Relaxed crystal structures

K3TcO2(CN)4 (P-1), relaxed in r2SCAN+rVV10:
{"group": "P-1", "cell": {"a": 6.187, "b": 6.916, "c": 7.385, "alpha": 109.16, "beta": 109.56, "gamma": 103.72}, "sites": [["K", "1a", 0, 0, 0], ["K", "2i", 0.4559, 0.6645, 0.302], ["Tc", "1g", 0, 0.5, 0.5], ["C", "2i", 0.0982, 0.3995, 0.7489], ["C", "2i", 0.327, 0.7981, 0.6772], ["O", "2i", 0.1672, 0.3652, 0.3904], ["N", "2i", 0.1509, 0.3365, 0.8791], ["N", "2i", 0.4904, 0.0464, 0.248]]}

Ba2TcO4(CN) (Cm), relaxed in r2SCAN+rVV10:
{"group": "Cm", "cell": {"a": 7.858, "b": 9.35, "c": 3.917, "beta": 96.07}, "sites": [["Ba", "4b", 0, 0.2009, 0], ["Tc", "2a", 0.2893, 0, 0.5377], ["C", "2a", 0.5701, 0, 0.6644], ["O", "2a", 0.0406, 0, 0.4918], ["O", "2a", 0.2887, 0, 0.0054], ["O", "4b", 0.2947, 0.1994, 0.455], ["N", "2a", 0.7031, 0, 0.8291]]}
